Relaxed structures from a DFT study of the hcp Ru(0001) / C49 HfSi2(001) junction

They can include metastable forms and reference structures, such as a clean host or a free molecule. Learned potentials proposed many of the starting structures, and made any amorphous part.

The stack (28 Hf, 84 Ru and 56 Si atoms), relaxed in r2SCAN under constraints:
168
Lattice="7.2334 0 0 -0.2555 14.8187 0 0 0 35" pbc="T T F"
Ru 3.116 0.581 6.5
Ru 0.548 1.453 6.5
Ru 5.213 2.324 6.5
Ru 2.645 3.196 6.5
Ru 0.077 4.068 6.5
Ru 4.743 4.939 6.5
Ru 2.175 5.811 6.5
Ru 6.84 6.683 6.5
Ru 4.272 7.554 6.5
Ru 1.704 8.426 6.5
Ru 6.37 9.298 6.5
Ru 3.802 10.169 6.5
Ru 1.234 11.041 6.5
Ru 5.899 11.913 6.5
Ru 3.331 12.785 6.5
Ru 0.763 13.656 6.5
Ru 5.428 14.528 6.5
Ru 7.228 0 8.634
Ru 4.66 0.872 8.634
Ru 2.092 1.744 8.634
Ru 6.757 2.615 8.634
Ru 4.189 3.487 8.634
Ru 1.621 4.359 8.634
Ru 6.287 5.23 8.634
Ru 3.719 6.102 8.634
Ru 1.151 6.974 8.634
Ru 5.816 7.845 8.634
Ru 3.248 8.717 8.634
Ru 0.68 9.589 8.634
Ru 5.345 10.46 8.634
Ru 2.777 11.332 8.634
Ru 0.209 12.204 8.634
Ru 4.875 13.076 8.634
Ru 2.307 13.947 8.634
Ru 4.736 4.939 10.744
Ru 6.85 6.701 10.744
Ru 5.896 11.907 10.748
Ru 3.114 0.594 10.803
Ru 0.564 1.453 10.773
Ru 5.213 2.319 10.768
Ru 2.644 3.191 10.766
Ru 0.093 4.045 10.756
Ru 2.165 5.805 10.758
Ru 4.28 7.577 10.773
Ru 1.715 8.432 10.767
Ru 6.385 9.285 10.777
Ru 3.793 10.164 10.769
Ru 1.243 11.028 10.763
Ru 3.326 12.783 10.765
Ru 0.775 13.658 10.758
Ru 5.441 14.55 10.761
Ru 6.317 5.224 12.784
Ru 3.699 6.159 12.814
Ru 5.35 10.435 12.846
Ru 0.212 12.176 12.849
Ru 4.891 13.115 12.829
Ru 0.045 0.008 12.905
Ru 4.643 0.891 12.932
Ru 6.745 2.587 12.918
Ru 4.181 3.485 12.871
Ru 1.612 4.359 12.896
Ru 1.191 7.013 12.886
Ru 5.795 7.852 12.946
Ru 3.238 8.688 12.932
Ru 0.702 9.549 12.928
Ru 2.763 11.328 12.916
Ru 2.313 13.964 12.894
Ru 2.11 1.746 13.01
Ru 4.809 5.063 14.777
Ru 5.864 11.901 14.816
Ru 6.924 6.623 14.914
Ru 2.678 3.348 15.041
Ru -0.016 4.059 15.003
Ru 2.268 5.937 15.008
Ru 3.865 10.192 14.968
Ru 3.437 12.871 14.954
Ru 0.771 13.557 14.98
Ru 5.491 14.493 14.988
Ru 0.525 1.442 15.083
Ru 5.162 2.425 15.059
Ru 6.428 9.33 15.133
Ru 1.254 10.984 15.062
Ru 3.021 0.641 15.6
Ru 4.51 7.573 15.784
Si 6.627 2.55 17.019
Si 2.584 7.137 17.036
Si 6.602 7.491 17.02
Si 0.839 9.655 17.018
Si 4.328 14.202 16.992
Si 0.832 14.709 16.987
Si 4.706 9.759 17.123
Si 3.014 2.469 17.21
Hf 1.121 4.77 17.245
Hf 2.688 11.886 17.234
Hf 4.671 4.707 17.252
Hf 6.513 12.104 17.258
Si 4.792 2.523 18.946
Hf 2.996 0.395 19
Hf 6.577 0.394 18.995
Si 1.147 2.549 18.954
Si 2.876 5.594 19.008
Si 6.509 5.609 18.956
Hf 4.655 7.773 19.031
Si 6.441 9.959 19.01
Si 4.557 12.865 18.954
Si 0.997 13.034 18.963
Hf 1.036 7.825 19.111
Si 2.847 9.873 19.05
Si 2.952 2.531 20.808
Si 6.571 2.523 20.811
Hf 1.091 4.685 20.83
Hf 4.725 4.678 20.826
Si 4.625 9.933 20.833
Si 1.014 9.951 20.842
Hf 2.781 12.081 20.841
Hf 6.407 12.1 20.828
Si 4.539 14.39 20.816
Si 0.924 14.455 20.825
Si 2.871 7.005 20.879
Si 6.463 6.993 20.863
Hf 6.595 0.392 22.644
Si 4.761 2.532 22.649
Hf 2.986 0.393 22.65
Si 1.143 2.534 22.651
Si 2.905 5.447 22.672
Si 6.513 5.452 22.674
Hf 1.042 7.804 22.664
Hf 4.663 7.806 22.673
Si 2.822 9.946 22.675
Si 6.44 9.948 22.669
Si 0.965 12.893 22.659
Si 4.585 12.873 22.662
Si 2.942 2.526 24.492
Si 6.559 2.526 24.492
Hf 1.103 4.651 24.492
Hf 4.72 4.651 24.492
Si 2.861 7.004 24.492
Si 6.478 7.004 24.492
Si 1.006 9.936 24.492
Si 4.623 9.936 24.492
Hf 2.784 12.06 24.492
Hf 6.401 12.06 24.492
Si 0.925 14.413 24.492
Si 4.542 14.413 24.492
Hf 2.979 0.4 26.312
Hf 6.596 0.4 26.312
Si 1.14 2.525 26.312
Si 4.757 2.525 26.312
Si 2.902 5.457 26.312
Si 6.519 5.457 26.312
Hf 1.043 7.81 26.312
Hf 4.66 7.81 26.312
Si 2.821 9.934 26.312
Si 6.438 9.934 26.312
Si 0.966 12.866 26.312
Si 4.583 12.866 26.312
Si 2.942 2.526 28.132
Si 6.559 2.526 28.132
Hf 1.103 4.651 28.132
Hf 4.72 4.651 28.132
Si 2.861 7.004 28.132
Si 6.478 7.004 28.132
Si 1.006 9.936 28.132
Si 4.623 9.936 28.132
Hf 2.784 12.06 28.132
Hf 6.401 12.06 28.132
Si 0.925 14.413 28.132
Si 4.542 14.413 28.132

One of the parted halves (85 Ru atoms), relaxed in r2SCAN with the first 34 atoms held:
85
Lattice="7.2334 0 0 -0.2555 14.8187 0 0 0 35" pbc="T T F"
Ru 3.116 0.581 6.5
Ru 0.548 1.453 6.5
Ru 5.213 2.324 6.5
Ru 2.645 3.196 6.5
Ru 0.077 4.068 6.5
Ru 4.743 4.939 6.5
Ru 2.175 5.811 6.5
Ru 6.84 6.683 6.5
Ru 4.272 7.554 6.5
Ru 1.704 8.426 6.5
Ru 6.37 9.298 6.5
Ru 3.802 10.169 6.5
Ru 1.234 11.041 6.5
Ru 5.899 11.913 6.5
Ru 3.331 12.785 6.5
Ru 0.763 13.656 6.5
Ru 5.428 14.528 6.5
Ru 7.228 0 8.634
Ru 4.66 0.872 8.634
Ru 2.092 1.744 8.634
Ru 6.757 2.615 8.634
Ru 4.189 3.487 8.634
Ru 1.621 4.359 8.634
Ru 6.287 5.23 8.634
Ru 3.719 6.102 8.634
Ru 1.151 6.974 8.634
Ru 5.816 7.845 8.634
Ru 3.248 8.717 8.634
Ru 0.68 9.589 8.634
Ru 5.345 10.46 8.634
Ru 2.777 11.332 8.634
Ru 0.209 12.204 8.634
Ru 4.875 13.076 8.634
Ru 2.307 13.947 8.634
Ru 3.119 0.582 10.766
Ru 0.551 1.454 10.766
Ru 5.217 2.326 10.766
Ru 2.649 3.197 10.766
Ru 0.081 4.069 10.766
Ru 4.746 4.941 10.766
Ru 2.178 5.812 10.766
Ru 6.844 6.684 10.766
Ru 4.276 7.556 10.766
Ru 1.708 8.428 10.766
Ru 6.373 9.299 10.766
Ru 3.805 10.171 10.766
Ru 1.237 11.042 10.766
Ru 5.902 11.914 10.766
Ru 3.334 12.786 10.766
Ru 0.766 13.658 10.766
Ru 5.432 14.529 10.766
Ru 7.23 0 12.915
Ru 4.662 0.872 12.915
Ru 2.094 1.744 12.915
Ru 6.76 2.616 12.915
Ru 4.192 3.487 12.915
Ru 1.624 4.359 12.915
Ru 6.289 5.23 12.915
Ru 3.721 6.102 12.915
Ru 1.153 6.974 12.915
Ru 5.819 7.846 12.916
Ru 3.25 8.717 12.915
Ru 0.682 9.589 12.915
Ru 5.347 10.461 12.915
Ru 2.78 11.332 12.916
Ru 0.212 12.204 12.915
Ru 4.878 13.076 12.915
Ru 2.309 13.947 12.915
Ru 3.126 0.583 14.969
Ru 0.559 1.455 14.969
Ru 5.223 2.326 14.969
Ru 2.657 3.198 14.969
Ru 0.089 4.069 14.969
Ru 4.753 4.941 14.97
Ru 2.186 5.812 14.969
Ru 6.85 6.685 14.969
Ru 4.283 7.556 14.969
Ru 1.714 8.428 14.969
Ru 6.381 9.3 14.969
Ru 3.812 10.17 14.969
Ru 1.245 11.043 14.969
Ru 5.908 11.915 14.969
Ru 3.343 12.786 14.969
Ru 0.773 13.657 14.97
Ru 5.441 14.529 14.969

One of the parted halves (28 Hf and 56 Si atoms), relaxed in r2SCAN with the first 36 atoms held:
84
Lattice="7.2334 0 0 -0.2555 14.8187 0 0 0 35" pbc="T T F"
Hf 3.017 0.253 24.516
Hf 6.634 0.253 24.516
Si 1.158 2.605 24.516
Si 4.775 2.605 24.516
Si 2.92 5.537 24.516
Si 6.537 5.537 24.516
Hf 1.081 7.662 24.516
Hf 4.698 7.662 24.516
Si 2.839 10.015 24.516
Si 6.455 10.015 24.516
Si 0.984 12.947 24.516
Si 4.601 12.947 24.516
Si 1.199 1.059 26.336
Si 4.816 1.059 26.336
Hf 2.957 3.412 26.336
Hf 6.574 3.412 26.336
Si 1.118 5.536 26.336
Si 4.735 5.536 26.336
Si 2.88 8.468 26.336
Si 6.497 8.468 26.336
Hf 1.021 10.821 26.336
Hf 4.638 10.821 26.336
Si 2.799 12.945 26.336
Si 6.415 12.945 26.336
Hf 3.017 0.253 28.156
Hf 6.634 0.253 28.156
Si 1.158 2.605 28.156
Si 4.775 2.605 28.156
Si 2.92 5.537 28.156
Si 6.537 5.537 28.156
Hf 1.081 7.662 28.156
Hf 4.698 7.662 28.156
Si 2.839 10.015 28.156
Si 6.455 10.015 28.156
Si 0.984 12.947 28.156
Si 4.601 12.947 28.156
Si 1.183 2.338 17.07
Si 4.799 2.338 17.07
Si 2.863 9.748 17.07
Si 6.48 9.747 17.07
Hf 3.013 0.283 17.319
Hf 6.63 0.282 17.319
Si 2.91 5.588 17.288
Si 6.527 5.588 17.288
Hf 1.077 7.692 17.319
Hf 4.693 7.692 17.319
Si 0.974 12.998 17.288
Si 4.591 12.998 17.288
Hf 2.962 3.362 18.949
Hf 6.579 3.363 18.948
Hf 1.026 10.772 18.948
Hf 4.643 10.772 18.948
Si 1.113 5.535 18.975
Si 4.729 5.535 18.974
Si 2.793 12.944 18.974
Si 6.41 12.945 18.974
Si 1.196 1.072 19.054
Si 4.813 1.072 19.054
Si 2.877 8.482 19.054
Si 6.493 8.481 19.054
Si 1.162 2.617 20.835
Si 4.779 2.618 20.835
Si 2.842 10.027 20.835
Si 6.459 10.027 20.835
Hf 3.014 0.262 20.874
Hf 6.631 0.263 20.874
Si 2.917 5.525 20.85
Si 6.534 5.525 20.85
Hf 1.078 7.672 20.874
Hf 4.694 7.672 20.874
Si 0.981 12.935 20.85
Si 4.598 12.935 20.85
Si 1.198 1.081 22.686
Si 4.815 1.081 22.686
Hf 2.959 3.4 22.671
Hf 6.576 3.4 22.671
Si 1.118 5.535 22.678
Si 4.734 5.535 22.678
Si 2.878 8.49 22.686
Si 6.495 8.49 22.686
Hf 1.023 10.809 22.671
Hf 4.639 10.809 22.671
Si 2.798 12.945 22.678
Si 6.415 12.945 22.677
